Relaxed structures from a DFT study of the ligand transfer F* + Al(CH3)3 → CH3* + AlF(CH3)2, which hands CH3 to a top Li atom (originally bonded to 5 F) on LiF(100)

They can include metastable forms and reference structures, such as a clean host or a free molecule. Learned potentials proposed many of the starting structures, and made any amorphous part.

A slab (AlC3F75H9Li75), relaxed in r2SCAN+rVV10 with the first 60 atoms held:
163
Lattice="11.5842 0 0 -5.4514 10.2214 0 0 0 25" pbc="T T F"
F 0 0 6
F 2.726 0.682 6.001
F 5.452 1.363 6.001
F 8.177 2.044 6.001
F -0.681 2.726 6
F 2.045 3.407 6.001
F 4.77 4.088 6
F 7.496 4.77 6
F -1.363 5.451 6
F 1.363 6.133 6.001
F 4.089 6.814 6
F 6.814 7.496 6
F -2.044 8.177 6
F 0.682 8.859 6
F 3.407 9.54 6
Li 7.155 0.34 6.057
Li 9.881 1.022 6.057
Li 1.022 1.703 6.057
Li 3.748 2.385 6.057
Li 6.473 3.066 6.057
Li 9.199 3.748 6.058
Li 0.341 4.429 6.057
Li 3.066 5.111 6.057
Li 5.792 5.792 6.057
Li -3.066 6.473 6.057
Li -0.341 7.155 6.058
Li 2.385 7.836 6.057
Li 5.111 8.518 6.057
Li -3.748 9.199 6.057
Li -1.022 9.881 6.058
Li 0 0 7.998
F 7.155 0.341 8.009
Li 2.725 0.681 7.998
F 9.881 1.022 8.008
Li 5.451 1.363 7.999
F 1.023 1.704 8.008
Li 8.177 2.044 7.998
F 3.748 2.385 8.009
Li -0.682 2.725 7.998
F 6.474 3.067 8.008
Li 2.044 3.407 7.998
F 9.2 3.748 8.008
Li 4.77 4.088 7.998
F 0.341 4.429 8.008
Li 7.495 4.77 7.998
F 3.067 5.111 8.009
Li -1.363 5.451 7.998
F 5.793 5.792 8.008
Li 1.363 6.133 7.998
F -3.066 6.474 8.008
Li 4.088 6.814 7.998
F -0.34 7.155 8.008
Li 6.814 7.495 7.998
F 2.385 7.837 8.009
Li -2.045 8.177 7.998
F 5.111 8.518 8.008
Li 0.681 8.858 7.998
F -3.747 9.199 8.008
Li 3.407 9.54 7.998
F -1.022 9.881 8.008
Li 7.156 0.343 9.996
F 2.724 0.683 9.988
Li 9.88 1.023 9.996
F 5.452 1.365 9.99
Li 1.022 1.704 9.993
F 8.179 2.043 9.99
Li 3.75 2.385 9.996
F -0.679 2.725 9.989
Li 6.473 3.065 9.996
F 2.048 3.413 9.997
Li 9.202 3.746 9.993
F 4.768 4.096 9.998
Li 0.341 4.432 9.998
F 7.491 4.773 9.995
Li 3.061 5.103 9.994
F -1.361 5.451 9.99
Li 5.798 5.787 9.99
F 1.371 6.135 10
Li -3.064 6.475 9.993
F 4.087 6.814 9.988
Li -0.339 7.152 9.997
F 6.807 7.493 9.994
Li 2.376 7.84 9.994
F -2.045 8.176 9.99
Li 5.114 8.524 9.99
F 0.686 8.856 9.997
Li -3.746 9.2 9.994
F 3.408 9.532 9.998
Li -1.023 9.882 9.994
F 6.129 10.215 9.994
Li 4.078 6.812 11.9
Li 0.004 0.005 11.985
F 7.155 0.341 11.974
Li 2.725 0.683 11.987
F 9.886 1.02 11.972
Li 5.451 1.364 11.989
F 1.02 1.7 11.968
Li 8.179 2.042 11.987
F 3.748 2.387 11.973
Li -0.679 2.726 11.988
F 6.479 3.07 11.972
Li 2.042 3.403 11.989
F 9.202 3.746 11.971
Li 4.767 4.092 12.004
F 0.343 4.43 11.974
Li 7.504 4.766 11.986
F 3.08 5.135 12.021
Li -1.36 5.451 11.986
F 5.767 5.808 12.006
Li 1.372 6.135 12.02
F -3.066 6.469 11.97
F -0.339 7.155 11.974
Li 6.815 7.496 11.991
F 2.408 7.823 12.022
Li -2.045 8.178 11.985
F 5.095 8.492 12.006
Li 0.677 8.862 11.989
F -3.751 9.201 11.97
Li 3.405 9.536 12.004
F -1.027 9.884 11.966
Li 7.151 0.356 13.94
Li 9.876 1.038 13.931
Li 1.024 1.699 13.934
Li 3.753 2.369 13.94
Li 6.477 3.055 13.931
Li 9.204 3.747 13.935
Li 0.323 4.426 13.933
Li -3.052 6.48 13.933
Li -0.355 7.15 13.933
F 6.811 7.495 13.933
Li -3.73 9.197 13.932
Li -1.028 9.884 13.932
F 0.014 0.011 13.984
F 2.731 0.675 13.975
F 5.451 1.369 13.977
F 8.177 2.044 13.98
F -0.687 2.726 13.979
F 2.028 3.374 13.956
F 4.789 4.094 13.956
F 7.514 4.765 13.984
Li 3.013 4.997 14.036
F -1.363 5.451 13.977
Li 5.886 5.751 13.967
F 1.357 6.133 13.985
Li 2.286 7.911 14.034
F -2.048 8.173 13.976
Li 5.172 8.6 13.964
F 0.651 8.879 13.957
F 3.424 9.547 13.955
F 4.07 6.81 14.377
H 2.316 4.607 16.218
Al 3.891 6.757 16.244
H 1.527 7.987 16.217
H 4.004 4.125 16.416
H 2.826 9.163 16.444
H 6.485 6.46 16.518
H 6.086 8.171 16.536
C 3.28 4.915 16.636
C 2.524 8.131 16.647
C 5.725 7.181 16.839
H 3.131 4.889 17.723
H 2.368 8.071 17.731
H 5.751 7.175 17.935

A slab (AlC3F75H9Li75), relaxed in r2SCAN+rVV10 with the first 60 atoms held:
163
Lattice="11.5842 0 0 -5.4514 10.2214 0 0 0 25" pbc="T T F"
F 0 0 6
F 2.726 0.682 6.001
F 5.452 1.363 6.001
F 8.177 2.044 6.001
F -0.681 2.726 6
F 2.045 3.407 6.001
F 4.77 4.088 6
F 7.496 4.77 6
F -1.363 5.451 6
F 1.363 6.133 6.001
F 4.089 6.814 6
F 6.814 7.496 6
F -2.044 8.177 6
F 0.682 8.859 6
F 3.407 9.54 6
Li 7.155 0.34 6.057
Li 9.881 1.022 6.057
Li 1.022 1.703 6.057
Li 3.748 2.385 6.057
Li 6.473 3.066 6.057
Li 9.199 3.748 6.058
Li 0.341 4.429 6.057
Li 3.066 5.111 6.057
Li 5.792 5.792 6.057
Li -3.066 6.473 6.057
Li -0.341 7.155 6.058
Li 2.385 7.836 6.057
Li 5.111 8.518 6.057
Li -3.748 9.199 6.057
Li -1.022 9.881 6.058
Li 0 0 7.998
F 7.155 0.341 8.009
Li 2.725 0.681 7.998
F 9.881 1.022 8.008
Li 5.451 1.363 7.999
F 1.023 1.704 8.008
Li 8.177 2.044 7.998
F 3.748 2.385 8.009
Li -0.682 2.725 7.998
F 6.474 3.067 8.008
Li 2.044 3.407 7.998
F 9.2 3.748 8.008
Li 4.77 4.088 7.998
F 0.341 4.429 8.008
Li 7.495 4.77 7.998
F 3.067 5.111 8.009
Li -1.363 5.451 7.998
F 5.793 5.792 8.008
Li 1.363 6.133 7.998
F -3.066 6.474 8.008
Li 4.088 6.814 7.998
F -0.34 7.155 8.008
Li 6.814 7.495 7.998
F 2.385 7.837 8.009
Li -2.045 8.177 7.998
F 5.111 8.518 8.008
Li 0.681 8.858 7.998
F -3.747 9.199 8.008
Li 3.407 9.54 7.998
F -1.022 9.881 8.008
Li 7.157 0.341 9.997
F 2.724 0.681 9.989
Li 9.878 1.022 9.996
F 5.451 1.363 9.99
Li 1.022 1.703 9.993
F 8.177 2.043 9.99
Li 3.749 2.383 9.994
F -0.68 2.724 9.988
Li 6.474 3.064 9.995
F 2.049 3.414 9.993
Li 9.201 3.747 9.994
F 4.77 4.095 9.997
Li 0.338 4.43 9.994
F 7.491 4.773 9.997
Li 3.064 5.105 9.989
F -1.362 5.452 9.99
Li 5.801 5.789 9.993
F 1.369 6.136 9.995
Li -3.067 6.476 9.997
F 4.09 6.816 9.987
Li -0.343 7.155 9.995
F 6.807 7.494 10
Li 2.379 7.842 9.992
F -2.045 8.177 9.99
Li 5.116 8.525 9.994
F 0.687 8.855 9.996
Li -3.747 9.196 9.997
F 3.41 9.532 9.999
Li -1.023 9.881 9.995
F 6.13 10.215 9.997
Li 4.097 6.823 11.901
Li 0.002 0.004 11.987
F 7.152 0.337 11.975
Li 2.725 0.681 11.988
F 9.88 1.02 11.972
Li 5.451 1.363 11.988
F 1.025 1.708 11.966
Li 8.178 2.042 11.988
F 3.744 2.385 11.97
Li -0.681 2.724 11.985
F 6.476 3.067 11.973
Li 2.04 3.4 11.981
F 9.203 3.746 11.969
Li 4.773 4.089 11.995
F 0.344 4.427 11.968
Li 7.501 4.766 11.989
F 3.082 5.137 12
Li -1.363 5.451 11.987
F 5.769 5.806 12.016
Li 1.362 6.135 11.992
F -3.068 6.471 11.975
F -0.34 7.158 11.972
Li 6.807 7.494 12.017
F 2.41 7.822 12.011
Li -2.045 8.176 11.989
F 5.098 8.496 12.021
Li 0.676 8.861 11.99
F -3.748 9.198 11.974
Li 3.411 9.534 12.011
F -1.023 9.882 11.971
F 0.02 0.036 13.948
Li 7.156 0.352 13.935
Li 9.877 1.041 13.935
Li 1.023 1.707 13.932
Li 3.755 2.371 13.931
Li 6.475 3.051 13.941
Li 9.203 3.744 13.934
F 4.753 4.084 13.94
Li 0.321 4.428 13.929
Li 3.007 5.023 13.945
F 1.367 6.124 13.938
Li -3.056 6.477 13.939
Li -0.354 7.147 13.94
Li -3.726 9.204 13.93
Li -1.024 9.882 13.938
F 2.734 0.681 13.977
F 5.453 1.364 13.98
F 8.178 2.041 13.978
F -0.686 2.733 13.975
F 2.034 3.394 13.982
F 7.519 4.752 13.97
F -1.361 5.453 13.978
Li 5.879 5.718 14.011
F 6.821 7.487 13.979
Li 2.29 7.875 13.994
F -2.044 8.176 13.979
Li 5.178 8.638 14.046
F 0.662 8.864 13.983
F 3.393 9.539 13.971
F 4.101 6.829 14.372
H 6.367 5.36 16.234
Al 4.238 6.943 16.239
H 6.129 8.824 16.23
H 4.528 9.571 16.345
H 1.712 7.673 16.384
H 4.906 4.411 16.496
H 1.837 5.932 16.598
C 5.111 8.682 16.605
C 5.37 5.383 16.69
C 2.345 6.879 16.801
H 5.208 8.708 17.698
H 5.559 5.423 17.77
H 2.306 7.023 17.887

A slab (CF74H3Li75), relaxed in r2SCAN+rVV10 with the first 60 atoms held:
153
Lattice="11.5842 0 0 -5.4514 10.2214 0 0 0 25" pbc="T T F"
F 0 0 6
F 2.726 0.682 6.001
F 5.452 1.363 6.001
F 8.177 2.044 6.001
F -0.681 2.726 6
F 2.045 3.407 6.001
F 4.77 4.088 6
F 7.496 4.77 6
F -1.363 5.451 6
F 1.363 6.133 6.001
F 4.089 6.814 6
F 6.814 7.496 6
F -2.044 8.177 6
F 0.682 8.859 6
F 3.407 9.54 6
Li 7.155 0.34 6.057
Li 9.881 1.022 6.057
Li 1.022 1.703 6.057
Li 3.748 2.385 6.057
Li 6.473 3.066 6.057
Li 9.199 3.748 6.058
Li 0.341 4.429 6.057
Li 3.066 5.111 6.057
Li 5.792 5.792 6.057
Li -3.066 6.473 6.057
Li -0.341 7.155 6.058
Li 2.385 7.836 6.057
Li 5.111 8.518 6.057
Li -3.748 9.199 6.057
Li -1.022 9.881 6.058
Li 0 0 7.998
F 7.155 0.341 8.009
Li 2.725 0.681 7.998
F 9.881 1.022 8.008
Li 5.451 1.363 7.999
F 1.023 1.704 8.008
Li 8.177 2.044 7.998
F 3.748 2.385 8.009
Li -0.682 2.725 7.998
F 6.474 3.067 8.008
Li 2.044 3.407 7.998
F 9.2 3.748 8.008
Li 4.77 4.088 7.998
F 0.341 4.429 8.008
Li 7.495 4.77 7.998
F 3.067 5.111 8.009
Li -1.363 5.451 7.998
F 5.793 5.792 8.008
Li 1.363 6.133 7.998
F -3.066 6.474 8.008
Li 4.088 6.814 7.998
F -0.34 7.155 8.008
Li 6.814 7.495 7.998
F 2.385 7.837 8.009
Li -2.045 8.177 7.998
F 5.111 8.518 8.008
Li 0.681 8.858 7.998
F -3.747 9.199 8.008
Li 3.407 9.54 7.998
F -1.022 9.881 8.008
F 11.579 0.004 9.997
Li 7.152 0.334 9.992
F 2.727 0.681 9.99
Li 9.886 1.019 9.992
F 5.458 1.364 9.998
Li 1.022 1.705 9.995
F 8.177 2.044 9.987
Li 3.748 2.384 9.994
F -0.688 2.724 9.998
Li 6.468 3.07 9.992
F 2.044 3.407 9.992
Li 9.203 3.754 9.992
F 4.775 4.085 9.995
Li 0.342 4.429 9.995
F 7.498 4.764 9.996
Li 3.066 5.11 9.994
F -1.365 5.447 9.996
Li 5.793 5.793 9.994
F 1.362 6.134 9.992
Li -3.066 6.474 9.995
F 4.088 6.815 9.99
Li -0.34 7.155 9.996
F 6.815 7.495 9.989
Li 2.386 7.836 9.995
F -2.043 8.176 9.99
Li 5.11 8.517 9.994
F 0.685 8.863 9.997
Li -3.748 9.2 9.993
F 3.405 9.546 9.998
Li -1.023 9.88 9.994
Li 8.177 2.046 11.909
Li -0.001 0.001 11.995
F 7.169 0.363 12.007
Li 2.725 0.68 11.985
F 9.856 1.037 12.011
Li 5.449 1.361 12.001
F 1.023 1.7 11.97
F 3.749 2.387 11.97
Li -0.68 2.726 12.006
F 6.496 3.053 12.002
Li 2.045 3.408 11.987
F 9.186 3.727 12.004
Li 4.77 4.088 11.993
F 0.34 4.433 11.972
Li 7.495 4.774 12.002
F 3.067 5.11 11.973
Li -1.362 5.451 11.994
F 5.79 5.791 11.97
Li 1.362 6.132 11.987
F -3.062 6.475 11.972
Li 4.088 6.813 11.986
F -0.34 7.155 11.977
Li 6.815 7.497 11.986
F 2.381 7.835 11.972
Li -2.044 8.177 11.987
F 5.114 8.519 11.969
Li 0.681 8.857 11.995
F -3.748 9.2 11.973
Li 3.407 9.538 12.004
F -1.021 9.876 11.971
Li 1.032 1.709 13.926
Li 3.744 2.381 13.927
Li 0.352 4.427 13.929
Li 3.07 5.108 13.93
Li 5.794 5.797 13.927
Li -3.072 6.488 13.927
Li -0.34 7.154 13.935
Li 2.391 7.823 13.927
Li 5.111 8.506 13.925
Li -3.752 9.202 13.929
Li -1.037 9.879 13.928
Li 7.12 0.307 13.98
F 2.717 0.68 13.98
Li 9.92 1.005 13.988
F 5.42 1.348 13.963
F -0.643 2.731 13.962
Li 6.441 3.086 13.968
F 2.055 3.408 13.981
Li 9.204 3.796 13.976
F 4.768 4.089 13.985
F 7.49 4.808 13.963
F -1.358 5.459 13.991
F 1.367 6.129 13.986
F 4.092 6.804 13.98
F 6.811 7.505 13.979
F -2.048 8.179 13.984
F 0.677 8.85 13.991
F 3.418 9.501 13.959
F -5.449 10.22 13.99
C 8.159 2.068 15.112
H 8.271 1.064 15.565
H 8.987 2.601 15.615
H 7.29 2.452 15.674
